Relaxed structures from a DFT study of an O vacancy near the interface of amorphous Al2O3 on amorphous SiO2

They can include metastable forms and reference structures, such as a clean host or a free molecule. Learned potentials proposed many of the starting structures, and made any amorphous part.

A periodic cell (Al104O295Si70, charge -1, net moment 1 μB), relaxed in HSE06:
469
Lattice="11 11 0 -11 11 0 0 0 24.3453" pbc="T T T"
Al 1.913 9.177 0.023
Al 2.503 2.884 0.051
Al 5.405 12.071 0.102
O -6.826 13.34 0.089
Al 2.488 13.861 0.093
O 0.932 2.042 0.179
Si 7.002 7.464 0.221
O 3.844 9.029 0.235
O 0.922 13.068 0.247
Si -3.926 7.493 0.326
O -6.999 9.037 0.291
O 3.061 17.135 0.33
Si -2.183 5.243 0.445
O 3.139 6.157 0.438
O 4.131 13.232 0.443
Si -2.251 16.222 0.371
O -8.84 10.639 0.616
Al -5.207 15.834 0.595
Al 5.922 15.866 0.61
Al -0.477 2.92 0.807
O 2.259 10.799 0.803
Al -10.526 11.426 0.842
Al -0.52 13.925 0.839
Al 0.536 11.493 1.045
O 8.062 8.358 1.143
O -3.502 15.459 1.089
Al -1.173 18.781 1.114
O -1.336 1.454 1.23
O -3.42 4.417 1.153
O -4.999 6.588 1.197
O 5.964 6.579 1.157
Al -1.161 7.794 1.26
O -2.913 8.368 1.289
O -1.228 12.388 1.341
Al -7.308 10.405 1.528
O 1.839 19.157 1.539
O 1.784 8.249 1.59
Al 3.727 10.218 1.621
O -1.528 17.081 1.583
O -1.503 6.086 1.678
O 5.129 11.289 1.723
O -6.081 11.67 1.67
O 2.687 3.202 1.804
O 2.544 14.487 1.777
Al 2.376 6.576 1.913
Al 2.376 17.495 1.875
O -5.672 14.999 2.042
Al -6.69 13.553 2.071
O 5.372 15.125 2.089
Al 4.141 13.925 2.159
O -0.07 3.524 2.411
O -0.171 14.634 2.404
O -0.468 19.501 2.502
O -0.49 8.55 2.639
O -10.504 10.929 2.581
Al -2.443 12.288 2.613
Al 8.542 12.305 2.565
O 1.215 5.525 2.69
Al 7.436 9.159 2.705
O 7.499 10.899 2.72
O 5.819 8.576 2.825
O -3.509 10.908 2.837
O 0.532 10.967 2.762
O 1.164 16.614 2.793
Al 1.227 20.285 2.803
Al -0.635 5.155 2.943
Al -5.604 6.841 2.927
Al 5.36 6.916 2.875
Al -3.583 9.163 2.896
O -3.829 13.395 2.899
Al -3.958 15.213 2.925
Al -3.9 4.161 2.998
O -5.159 8.489 2.961
Al 1.212 9.3 2.954
Al -0.784 16.229 2.975
Al 1.607 3.678 3.107
O -7.98 10.01 3.095
O 7.087 13.31 3.053
Al 1.474 14.801 3.144
O 3.042 9.953 3.211
Al 5.928 11.902 3.249
O 3.637 17.587 3.192
O 3.621 6.635 3.278
O -2.252 4.422 3.648
O 4.341 13 3.644
O -2.367 15.55 3.659
Al -4.833 12.181 3.801
O -6.47 13.075 3.829
O -4.74 16.709 3.815
O -4.696 5.636 3.913
Al 0.3 0.963 4.003
O 1.664 2.03 3.977
O 8.448 8.486 3.965
O 9.548 12.368 4.015
O -2.587 8.39 4.113
Al 0.16 12.031 4.134
O -1.53 12.463 4.111
O 1.441 13.212 4.122
Al -0.771 19.006 4.243
O -0.739 6.214 4.323
Al -0.79 7.952 4.362
O 2.758 15.172 4.361
O -0.763 17.269 4.387
O 1.004 19.603 4.43
O 2.694 4.142 4.453
O 0.96 8.582 4.561
Al -7.175 10.349 4.611
O -5.48 10.699 4.643
Al 3.833 10.396 4.703
O 5.542 10.895 4.691
Al 3.044 16.837 4.745
Al 3.155 5.758 4.829
Al -7.845 13.418 5.04
Al 3.063 13.435 4.99
Al -1.859 5.146 5.314
O -3.91 12.466 5.383
Al -1.899 16.143 5.38
Al -1.641 2.311 5.497
O -0.168 3.205 5.494
O -10.763 10.941 5.497
Al 7.772 8.286 5.586
O -7.422 8.853 5.562
O 3.526 8.917 5.631
O 0.172 10.951 5.58
O -8 11.557 5.616
O 2.927 11.616 5.618
Al -2.259 13.356 5.59
O -0.771 14.525 5.571
Al -4.757 17.056 5.648
Al -4.806 5.958 5.746
O 5.996 7.857 5.803
Al -3.045 8.132 5.822
O 4.386 16.763 5.824
O -3 17.539 5.812
O 4.539 5.506 5.863
O -3.032 6.319 5.94
Al 1.894 19.396 5.901
O -2.68 3.615 6.028
Al 1.882 8.356 5.995
Al -4.376 10.928 6.045
O 2.127 6.623 6.141
O 7.971 10.03 6.058
O 1.957 17.643 6.056
O -1.042 19.473 6.11
O -4.859 7.762 6.202
O -1.146 8.166 6.211
O -2.951 9.925 6.182
Al 6.505 11.032 6.241
O -3.1 14.885 6.18
Al 9.697 10.403 6.446
Al -1.34 10.545 6.523
Al -9.396 11.195 6.596
Al 1.569 11.177 6.645
O -0.731 5.422 6.725
O 6.524 12.657 6.672
O 3.414 14.063 6.68
Al 4.737 8.541 6.828
Al -6.219 8.666 6.829
O 9.424 12.17 6.816
O -7.495 13.954 6.769
O -1.664 12.278 6.888
O -0.927 16.61 6.947
O 6.061 15.592 6.994
Al -0.053 3.877 7.07
O -5.335 10.144 7.245
Al 7.078 14.179 7.16
Al -0.307 15.003 7.168
O -9.285 9.537 7.321
O 5.662 9.944 7.276
Al 4.313 15.578 7.259
O 1.672 9.533 7.378
Al -6.531 15.457 7.403
Al -0.964 18.254 7.437
Al -1.129 6.881 7.618
Al -4.006 15.291 7.633
O 1.353 15.27 7.641
O 1.495 4.226 7.722
O 1.201 12.496 7.728
Al 1.803 16.959 7.741
O 1.222 1.438 7.754
Al 1.895 5.912 7.812
O 10.069 10.375 8.209
O -0.858 10.489 8.234
Al 2.385 13.883 8.219
Al 2.454 2.823 8.329
O 3.468 16.857 8.298
Al -0.532 1.252 8.378
O -0.925 3.056 8.403
O 3.551 5.792 8.382
O 0.514 6.919 8.445
Al -0.544 12.328 8.393
O 0.561 18.093 8.404
O 3.98 8.721 8.469
O -6.946 8.83 8.467
O -0.978 14.086 8.529
O -2.164 8.11 8.566
O -2.18 18.917 8.566
O -2.276 5.684 8.743
O -2.883 16.23 8.779
Al -8.534 9.41 8.979
Al 2.431 9.367 9.018
Al 5.684 9.507 9.01
Al -5.245 9.662 8.985
O 7.329 14.317 8.956
O 4.217 14.641 8.968
O -3.807 13.998 9.077
O -7.001 14.518 9.19
Al 8.912 9.568 9.267
Al -2.038 9.704 9.276
Al -3.379 17.82 9.294
Al -2.042 4.036 9.354
Al -3.231 7.001 9.391
O 7.304 10.248 9.363
O -3.641 10.412 9.357
O 6.167 7.822 9.607
O -4.751 7.933 9.583
Al -2.239 14.739 9.575
O 5.043 11.032 9.709
O -5.914 11.169 9.706
Al 5.797 14.635 9.83
O -8.555 10.879 9.946
O 1.891 13.755 9.935
Al -5.344 14.51 9.854
O 1.749 2.713 9.987
O 2.421 10.851 9.966
Al 3.685 16.318 10.091
O -0.204 0.937 10.207
Al 3.648 5.245 10.183
Al 0.684 6.846 10.231
O -0.159 12.027 10.222
O 1.723 16.457 10.17
Al 0.705 17.912 10.2
O 1.725 5.418 10.258
O 1.891 8.188 10.302
O 1.914 19.245 10.28
O 5.59 16.282 10.365
Al 6.641 11.556 10.498
Al -4.311 11.704 10.518
O -5.462 16.163 10.472
Al -9.466 12.204 10.839
Al 1.586 12.252 10.813
O -1.234 4.124 10.902
O 9.495 9.787 10.869
O -1.482 9.892 10.895
O 8.256 12.147 10.889
O -2.677 12.28 10.944
O -1.322 15.108 10.993
O 3.994 17.872 11.046
O -3.231 6.707 11.113
O 3.982 6.818 11.126
Al 4 10.791 11.105
Al -6.961 10.855 11.084
O 5.886 13.369 11.083
O -3.218 17.691 11.064
O -0.678 18.204 11.139
Al 5.839 6.863 11.214
Al -5.153 6.957 11.152
O -0.69 7.218 11.167
Si 9.604 11.338 11.22
O -5.145 13.377 11.229
Al 1.438 3.918 11.335
Si -1.341 11.435 11.254
Al 1.5 14.977 11.285
Si 2.921 7.935 11.616
Si 2.956 18.995 11.579
O 3.307 15.153 11.674
O 3.238 4.087 11.775
O -7.277 9.329 11.823
O 3.661 9.286 11.876
O -5.167 10.902 11.927
O 5.768 10.887 11.939
Si -1.96 7.035 12.122
O -7.948 11.954 12.068
O 3.073 11.965 12.06
Si -1.968 18.053 12.083
O 0.882 2.294 12.247
O -3.433 3.939 12.201
O 0.939 13.384 12.205
Si -1.857 4.253 12.391
O -3.453 14.952 12.424
Si -1.878 15.286 12.497
Si 6.414 13.917 12.572
O 0.91 15.969 12.619
O 0.839 4.901 12.682
O -5.017 7.74 12.716
O 10.089 11.575 12.743
Si -4.631 13.935 12.707
O 2.038 18.385 12.738
O 1.983 7.318 12.757
O 6.009 7.668 12.78
O -0.827 11.664 12.767
O -1.78 5.72 13.039
O -2.445 8.215 13.108
O -1.764 16.779 13.058
O -2.454 19.224 13.092
Si -0.291 1.954 13.339
O 5.3 14.826 13.313
Si 3.7 15.016 13.265
O -1.334 3.153 13.42
Si 3.638 3.973 13.354
Si -0.197 13.043 13.351
O -5.758 14.831 13.439
Si -4.941 11.188 13.501
Si 6.07 11.209 13.492
O 6.842 12.65 13.487
O -1.238 14.235 13.511
Si 1.672 17.006 13.548
Si 1.613 5.953 13.588
O -4.203 12.642 13.594
Si -3.952 8.355 13.739
Si -7.802 12.049 13.701
Si 3.232 12.096 13.693
Si 7.063 8.356 13.777
O 3.105 13.68 13.993
O 3.091 16.31 14.03
O 3.013 5.261 14.114
O -4.151 9.944 14.112
O 6.854 9.963 14.095
O -7.929 13.618 14.064
O -6.399 11.405 14.164
O 4.64 11.489 14.186
O -8.929 11.162 14.428
O 2.128 11.187 14.43
O 0.73 17.478 14.75
O 0.69 6.462 14.789
O 0.096 1.712 14.88
O 0.214 12.772 14.882
O -4.02 7.583 15.159
O 7.014 7.709 15.265
Si -9.949 11.636 15.593
Si 1.066 11.602 15.579
O 0.183 10.363 16.066
Si 0.017 6.515 16.229
Si 0.077 17.508 16.204
O 0.234 21.404 16.186
O -1.141 5.401 16.431
O -1.14 16.45 16.393
O -0.637 7.971 16.496
O -0.492 18.979 16.554
Si -4.116 7.756 16.75
O 1.853 12.184 16.84
O -9.106 12.341 16.757
Si 6.882 7.815 16.866
O -3.844 9.35 17.069
Si -0.317 9.365 17.235
O 1.254 17.153 17.231
O 1.164 6.246 17.318
O -5.554 7.228 17.257
O 5.431 7.272 17.337
O 7.149 9.384 17.326
Si -0.213 20.361 17.327
O -3.165 6.672 17.477
O -2.873 12.172 17.513
O -3.156 17.699 17.535
O 8.244 12.123 17.581
Si -2.134 5.466 17.712
O 1.774 14.624 17.702
Si -2.1 16.502 17.706
O 1.675 3.7 17.811
O -2.767 3.957 17.869
O -7.779 8.168 17.899
O 3.208 8.297 17.939
Si -3.085 10.546 17.898
O -2.764 14.998 17.887
O -1.581 9.99 18.006
Si 1.9 2.148 18.134
O 9.506 9.903 18.12
Si 8.039 10.54 18.093
Si 1.961 13.098 18.141
Si 1.96 16.133 18.232
Si 1.861 5.218 18.328
O 3.421 5.659 18.324
Si -6.726 7.003 18.306
O 3.523 16.557 18.261
Si 4.216 7.089 18.357
O 0.754 9.127 18.4
Si -2.882 13.494 18.524
Si 8.079 13.477 18.531
O 0.883 20.185 18.484
O 3.425 12.899 18.8
O -7.67 12.971 18.872
O -1.165 17.032 18.93
O -1.288 5.989 18.995
Si -8.622 8.987 18.99
Si 2.218 8.99 19.006
O 0.807 1.457 19.142
O -7.909 10.402 19.217
O 6.59 13.25 19.153
O -3.96 10.631 19.255
O 0.9 12.573 19.271
O 2.737 10.448 19.384
O -4.25 13.265 19.386
O 7.394 10.762 19.573
O -1.691 13.416 19.639
O 1.21 16.201 19.671
O -1.885 2.43 19.8
O 1.094 5.277 19.763
O -6.256 7.183 19.863
O 4.662 7.254 19.917
Si 3.466 11.753 19.944
Si -7.55 11.775 19.959
Si 6.442 11.958 20.135
O 4.965 11.372 20.24
Si -4.522 11.853 20.155
Si -0.232 16.717 20.217
Si -0.374 5.721 20.304
O 2.253 8.056 20.324
O 2.409 19.12 20.353
O -6.07 11.723 20.51
Si 0.827 1.303 20.774
Si 0.988 12.361 20.889
O -1.151 15.667 21.004
O -1.284 4.665 21.12
Si -7.282 7.508 21.091
Si 3.59 7.566 21.112
Si -1.315 14.097 21.072
Si -1.301 3.078 21.179
O -8.617 12.037 21.166
O 2.588 12.303 21.216
O 0.084 17.822 21.317
O -0.119 0.177 21.41
O 0.257 2.68 21.364
O -0.154 6.881 21.374
O 0.351 11.03 21.541
O -3.789 11.701 21.558
O 6.749 12.461 21.609
O 0.13 13.543 21.555
O -6.629 8.669 22.008
O 4.206 8.798 21.956
O 3.393 17.233 21.998
O 3.304 6.316 22.055
O -2.481 13.832 22.145
O -1.068 19.919 22.053
O -1.093 9.059 22.241
O -2.13 2.59 22.469
Si 0.044 18.845 22.548
Si -0.041 7.86 22.63
Si 10.037 10.425 22.582
Si -0.613 10.501 22.731
O 8.558 11.026 22.785
Si 7.791 12.44 22.82
Si -3.045 12.452 22.754
O 1.462 8.395 22.904
O 1.514 19.45 22.861
O -1.782 11.517 23.098
O 2.551 15.029 23.205
O 2.407 4.17 23.282
Si -5.992 9.265 23.335
Si 4.871 9.282 23.315
O -5.819 10.822 23.283
O 5.138 10.84 23.3
Si 3.498 16.319 23.336
Si 3.441 5.393 23.381
O -6 15.921 23.454
O 5.055 15.867 23.513
O 6.226 8.418 23.575
O -4.62 8.465 23.638
O -3.064 17.343 23.827
O -3.054 6.331 23.918
O -3.971 12.725 24.028
O -0.472 18.31 23.977
O -0.267 21.37 24.035
O -0.546 7.349 24.074
O -1.109 4.242 24.236
O 0.119 10.245 24.192
O 6.982 12.725 24.182
O -1.224 15.146 24.186
Al -8.82 8.944 24.335
Al -5.575 12.162 24.299

A periodic cell (Al104O295Si70, charge -2), relaxed in HSE06:
469
Lattice="11 11 0 -11 11 0 0 0 24.3453" pbc="T T T"
Al -5.613 12.076 0.015
Al 2.467 2.908 0.078
Al 1.934 9.162 0.075
Al 5.399 12.068 0.109
Al 2.494 13.871 0.102
O 0.936 2.054 0.218
Si 7.017 7.491 0.196
O -7.031 8.944 0.235
O 3.862 9.027 0.228
Si -3.913 7.51 0.292
O 0.943 13.057 0.302
O 2.998 17.165 0.292
Si -2.153 5.275 0.435
O 3.081 6.146 0.443
O -6.932 13.173 0.382
Si -2.217 16.226 0.36
O 4.13 13.23 0.45
O -8.829 10.594 0.609
Al -5.123 15.889 0.599
Al 5.955 15.889 0.592
Al -0.473 2.95 0.85
Al -10.506 11.428 0.839
O 2.261 10.771 0.864
Al -0.51 13.925 0.854
O -3.389 4.445 1.143
O 5.968 6.621 1.103
O 8.046 8.381 1.143
O -3.445 15.426 1.08
Al -1.202 18.815 1.135
O -1.328 1.475 1.233
O -4.982 6.615 1.181
Al 0.55 11.5 1.159
Al -1.123 7.831 1.258
O -2.895 8.369 1.26
O -1.259 12.431 1.389
Al -7.302 10.27 1.508
O 1.809 19.153 1.547
O 1.814 8.259 1.648
O -5.864 11.279 1.635
O -1.502 17.091 1.567
O -1.496 6.126 1.676
Al 3.763 10.175 1.655
O 5.143 11.282 1.719
O 2.606 14.604 1.736
O 2.578 3.508 1.755
Al 2.37 17.492 1.873
Al 2.423 6.588 1.984
O -5.637 15.062 2.022
Al -6.854 13.878 2.112
Al 4.169 13.961 2.145
O 5.405 15.157 2.072
O -0.084 3.605 2.428
O -0.104 14.645 2.395
O -0.521 19.606 2.495
O -0.483 8.606 2.64
O -10.455 10.976 2.579
Al 8.55 12.311 2.564
Al 7.379 9.167 2.739
O -3.522 10.848 2.708
O 7.509 10.909 2.72
Al -2.461 12.253 2.654
O 1.201 5.616 2.796
O 5.754 8.598 2.787
O 1.174 16.635 2.84
Al 1.213 20.303 2.808
Al -5.593 6.835 2.922
Al 5.487 6.884 2.913
Al -3.558 9.114 2.857
O 0.501 11.045 2.877
O -3.909 13.301 2.949
Al -3.898 15.187 2.943
Al -0.729 16.244 2.944
Al -3.886 4.178 2.993
Al -0.658 5.22 2.972
O -5.152 8.487 2.988
Al 1.22 9.386 2.998
O 7.11 13.332 3.03
O -7.954 9.986 3.098
Al 1.539 14.794 3.125
Al 1.578 3.817 3.173
O 3.049 9.971 3.233
Al -5.059 11.899 3.186
Al 5.942 11.928 3.24
O 3.649 17.588 3.165
O 3.728 6.604 3.303
O -6.6 12.955 3.593
O 4.402 13.04 3.622
O -2.258 4.467 3.666
O -2.237 15.398 3.66
O -4.516 16.694 3.654
O -4.686 5.646 3.919
Al 0.314 1.012 3.993
O 1.641 2.139 3.96
O 8.328 8.433 3.986
O 9.569 12.423 3.997
O 1.594 13.171 3.971
O -2.579 8.397 4.102
O -1.68 12.264 4.199
Al -0.842 19.095 4.238
O -0.78 6.284 4.343
Al 0.125 12.241 4.346
O -0.914 17.355 4.271
O 2.891 4.166 4.401
Al -0.773 8.015 4.363
O 2.781 15.186 4.37
O 0.984 19.599 4.406
O 0.993 8.567 4.571
Al -7.141 10.355 4.61
O -5.431 10.852 4.617
Al 3.862 10.403 4.703
O 5.554 10.914 4.665
Al 3.045 16.856 4.73
Al 3.414 5.759 4.895
Al -7.844 13.394 4.976
Al 3.117 13.426 4.971
Al -1.857 5.198 5.334
Al -2.004 16.239 5.272
Al -1.64 2.382 5.47
O -0.184 3.325 5.453
O -7.447 8.864 5.542
O -10.724 10.984 5.463
O 3.607 8.897 5.601
O 0.199 10.923 5.624
O -7.997 11.57 5.569
O 2.958 11.611 5.617
O -0.342 13.756 5.567
Al 7.931 8.359 5.729
Al -2.102 13.15 5.726
Al -4.807 5.979 5.753
Al -3.091 8.18 5.799
O 4.386 16.786 5.814
Al 1.844 19.388 5.885
O 4.773 5.577 5.998
O -3.028 6.376 5.966
Al 1.972 8.316 5.965
O 1.954 17.64 6.016
O -1.152 19.595 5.98
O -2.663 3.686 6.057
O 2.251 6.588 6.136
O 6.15 7.942 6.057
O -2.991 9.96 6.146
O 7.949 10.155 6.055
Al -4.402 11.008 6.109
O -4.889 7.777 6.165
O -1.147 8.296 6.228
Al 6.495 11.118 6.225
O -3.962 12.677 6.179
O -2.746 14.794 6.168
O -2.861 17.552 6.164
Al 9.701 10.428 6.408
O 6.522 12.766 6.548
Al -1.275 10.331 6.587
Al 1.611 11.13 6.644
Al -9.383 11.191 6.58
O -0.687 16.336 6.568
O -0.707 5.488 6.724
O -7.53 13.934 6.7
O 3.485 14.027 6.662
Al -4.643 17.267 6.73
Al -6.265 8.632 6.814
O 9.475 12.229 6.763
Al 4.779 8.677 6.867
O -1.635 12.06 7.04
Al -0.143 14.736 6.977
O 6.049 15.654 7.034
Al -0.056 3.925 7.064
Al -4.142 14.229 7.133
O -5.39 10.117 7.214
Al 7.067 14.237 7.152
Al 4.282 15.59 7.242
O -9.298 9.528 7.301
O 5.57 10.15 7.304
O 1.735 9.476 7.354
Al -6.473 15.327 7.364
Al -1.117 6.913 7.639
O 1.435 15.162 7.599
Al -1.355 17.642 7.625
O 1.25 1.44 7.736
O 1.506 4.221 7.711
Al 1.701 16.886 7.654
Al 1.947 5.898 7.806
O 1.296 12.393 7.799
O 10.072 10.434 8.172
Al 2.46 13.816 8.249
Al -0.524 1.261 8.338
Al 2.477 2.808 8.287
O -0.755 10.32 8.314
O 3.379 16.83 8.276
O -0.91 3.075 8.39
O 3.589 5.72 8.383
O 0.55 6.917 8.434
Al -0.474 12.213 8.435
O -0.862 14.007 8.433
O 0.365 17.866 8.353
O -2.336 19.006 8.425
O -6.974 8.786 8.454
O 4.008 8.753 8.484
O -2.192 8.075 8.57
O -2.284 5.653 8.73
O -2.2 16.566 8.796
Al -8.565 9.375 8.958
Al 2.445 9.355 9.023
Al -5.262 9.606 8.954
Al 5.698 9.629 9.037
O -3.662 14.205 8.955
O 7.306 14.297 8.954
O 4.188 14.62 8.971
O -6.829 14.465 9.079
Al -3.588 17.818 9.123
Al 8.88 9.582 9.179
Al -2.057 4.012 9.346
Al -2.026 9.65 9.319
O -3.649 10.341 9.345
O 7.32 10.409 9.3
Al -3.258 6.95 9.377
Al -2.03 14.926 9.367
O -4.779 7.882 9.56
O -5.924 11.095 9.699
O 6.145 8.055 9.798
O 5.035 11.124 9.758
Al -5.191 14.577 9.827
Al 5.77 14.621 9.833
O -8.575 10.843 9.929
O 1.85 2.702 9.965
O 2.426 10.813 10.009
O 1.894 13.708 9.96
Al 3.615 16.291 10.071
Al 0.611 17.829 10.121
O -0.198 0.968 10.176
Al 3.712 5.261 10.172
O 1.757 5.406 10.247
Al 0.712 6.832 10.222
O 1.682 16.409 10.198
O 1.85 19.168 10.195
O 1.915 8.171 10.311
O -0.167 11.964 10.268
O -5.424 16.203 10.438
O 5.558 16.264 10.355
Al -4.328 11.603 10.53
Al 6.66 11.612 10.528
O 9.471 9.805 10.793
Al -9.461 12.194 10.8
Al 1.586 12.212 10.841
O -1.281 4.101 10.898
O -1.504 9.828 10.95
O -1.227 15.016 10.926
O -2.716 12.173 10.974
O 8.27 12.19 10.965
O -3.284 17.666 10.983
O 3.951 17.837 11.022
O -3.239 6.679 11.103
Al -5.194 6.927 11.135
O -0.686 7.187 11.133
Al -6.994 10.797 11.063
Al 4.012 10.781 11.142
O -5.086 13.344 11.127
O 5.895 13.393 11.117
O -0.71 18.214 11.106
O 3.997 6.808 11.152
Al 5.861 6.954 11.233
Si 9.614 11.337 11.186
Al 1.506 3.907 11.315
Si -1.361 11.377 11.292
Al 1.451 14.935 11.289
Si 2.874 18.939 11.52
Si 2.938 7.928 11.632
O 3.304 4.074 11.726
O 3.272 15.124 11.689
O -7.359 9.274 11.778
O 3.67 9.278 11.917
O -5.222 10.854 11.929
O 5.79 10.892 11.962
Si -2.031 18.027 11.989
Si -1.955 7.006 12.096
O -7.939 11.921 12.057
O 3.075 11.945 12.098
O 0.914 2.297 12.206
O 0.932 13.332 12.23
O -3.455 3.969 12.29
O -3.416 14.899 12.291
Si -1.867 4.235 12.394
Si -1.843 15.247 12.4
Si -4.578 13.887 12.62
Si 6.395 13.934 12.616
O 0.867 15.906 12.649
O 0.9 4.872 12.672
O -5.032 7.725 12.692
O 10.163 11.542 12.702
O 1.974 18.343 12.698
O 1.99 7.311 12.769
O -0.852 11.625 12.805
O 5.987 7.653 12.851
O -1.735 5.706 13.026
O -1.795 16.745 12.956
O -2.476 19.193 13.04
O -2.45 8.176 13.094
Si -0.259 1.937 13.296
Si 3.702 3.957 13.307
O 5.265 14.837 13.339
Si 3.661 15.006 13.275
O -1.316 3.123 13.395
Si -0.221 13.017 13.359
O -5.699 14.78 13.373
Si -4.941 11.161 13.489
Si 6.076 11.205 13.518
O -4.178 12.602 13.53
O 6.816 12.664 13.533
O -1.261 14.214 13.477
Si 1.622 16.98 13.535
Si 1.663 5.927 13.58
Si -3.957 8.327 13.712
Si -7.78 12.04 13.685
Si 3.231 12.082 13.726
Si 7.08 8.353 13.786
O -7.895 13.616 14.023
O 3.097 13.665 14.027
O 3.046 16.302 14.035
O 3.086 5.249 14.072
O -4.145 9.918 14.092
O 6.877 9.963 14.116
O -6.381 11.405 14.178
O 4.638 11.462 14.215
O -8.898 11.16 14.437
O 2.123 11.186 14.477
O 0.695 17.477 14.745
O 0.124 1.71 14.842
O 0.746 6.4 14.804
O 0.185 12.768 14.899
O -4.032 7.566 15.14
O 7.075 7.719 15.287
Si -9.937 11.639 15.578
Si 1.041 11.607 15.601
O 0.16 10.364 16.085
Si 0.046 6.499 16.225
Si 0.041 17.511 16.195
O 0.239 21.41 16.173
O -1.12 5.394 16.438
O -1.18 16.458 16.39
O -0.609 7.959 16.474
O -0.518 18.988 16.552
Si -4.125 7.744 16.729
O -9.119 12.358 16.753
Si 6.892 7.824 16.878
O 1.8 12.184 16.882
O -3.869 9.34 17.058
O -5.556 7.188 17.234
Si -0.321 9.346 17.24
O 1.21 17.151 17.234
O 1.173 6.26 17.341
O 5.424 7.304 17.328
Si -0.216 20.37 17.313
O 7.159 9.392 17.351
O -3.15 6.684 17.463
O -2.864 12.149 17.531
O 8.251 12.14 17.591
O -3.185 17.688 17.573
Si -2.122 5.478 17.71
O 1.71 14.619 17.741
Si -2.125 16.492 17.712
O 1.691 3.716 17.826
O -2.77 3.975 17.868
O -7.769 8.168 17.877
Si -3.097 10.521 17.9
O -2.773 14.979 17.892
O 3.208 8.317 17.96
O -1.603 9.939 18.012
Si 1.899 2.159 18.13
O 9.518 9.927 18.122
Si 8.046 10.556 18.104
Si 1.913 13.095 18.182
Si 1.918 16.136 18.238
O 3.486 16.547 18.234
Si 1.874 5.233 18.346
O 3.434 5.676 18.335
Si -6.738 6.98 18.276
Si 4.223 7.11 18.363
O 0.745 9.116 18.416
Si -2.885 13.477 18.536
Si 8.078 13.498 18.535
O 0.889 20.183 18.462
O 3.385 12.906 18.825
O -7.672 12.96 18.864
O -1.184 17.013 18.934
O -1.283 6.002 18.999
Si -8.62 8.977 18.972
Si 2.209 8.989 19.03
O 0.797 1.485 19.139
O 6.586 13.268 19.149
O -7.913 10.39 19.223
O -3.979 10.608 19.254
O 0.873 12.56 19.326
O 2.712 10.448 19.43
O -4.258 13.244 19.389
O 7.394 10.785 19.582
O -1.705 13.414 19.663
O 1.192 16.225 19.689
O -1.889 2.469 19.806
O 1.103 5.298 19.78
O -6.26 7.143 19.831
O 4.676 7.262 19.922
Si -7.559 11.769 19.956
Si 3.446 11.76 19.97
Si 6.432 11.977 20.133
O 4.955 11.389 20.229
Si -4.53 11.832 20.158
Si -0.26 16.719 20.229
Si -0.365 5.757 20.311
O 2.259 8.038 20.337
O 2.408 19.092 20.323
O -6.08 11.718 20.512
Si 0.816 1.32 20.768
Si 0.975 12.368 20.949
O -1.178 15.669 21.02
O -1.262 4.7 21.139
Si -7.282 7.479 21.059
Si 3.607 7.567 21.123
Si -1.339 14.098 21.098
Si -1.306 3.113 21.189
O -8.629 12.045 21.158
O 2.58 12.312 21.251
O 0.025 17.838 21.32
O -0.133 0.186 21.382
O 0.245 2.688 21.38
O -0.155 6.938 21.362
O 0.344 11.058 21.643
O -3.791 11.676 21.558
O 6.733 12.488 21.605
O 0.108 13.56 21.59
O 4.207 8.816 21.947
O -6.603 8.639 21.954
O 3.381 17.216 21.975
O -1.105 19.95 22.049
O 3.347 6.323 22.084
O -2.516 13.83 22.161
O -1.107 9.092 22.302
O -2.162 2.644 22.466
Si 0.005 18.873 22.542
Si -0.039 7.893 22.642
Si 10.025 10.458 22.57
Si -0.634 10.527 22.826
O 8.556 11.076 22.781
Si -3.089 12.45 22.768
Si 7.774 12.481 22.818
O 1.488 19.46 22.823
O 1.456 8.442 22.929
O 2.487 4.112 23.228
O -1.826 11.534 23.158
O 2.554 15.016 23.19
Si -6.02 9.249 23.299
Si 4.883 9.293 23.306
O -5.934 10.82 23.251
O 5.144 10.852 23.288
Si 3.478 16.323 23.329
Si 3.458 5.384 23.406
O 6.254 8.439 23.527
O -5.997 15.87 23.502
O 5.04 15.898 23.525
O -4.617 8.504 23.627
O -3.052 17.341 23.822
O -3.046 6.34 23.891
O -4.064 12.728 24.005
O -0.491 18.37 23.989
O -0.257 21.41 24.01
O -0.531 7.336 24.073
O -1.079 4.263 24.239
O 6.963 12.755 24.178
O -1.175 15.157 24.179
Al -8.858 8.899 24.318
O 0.075 10.264 24.291
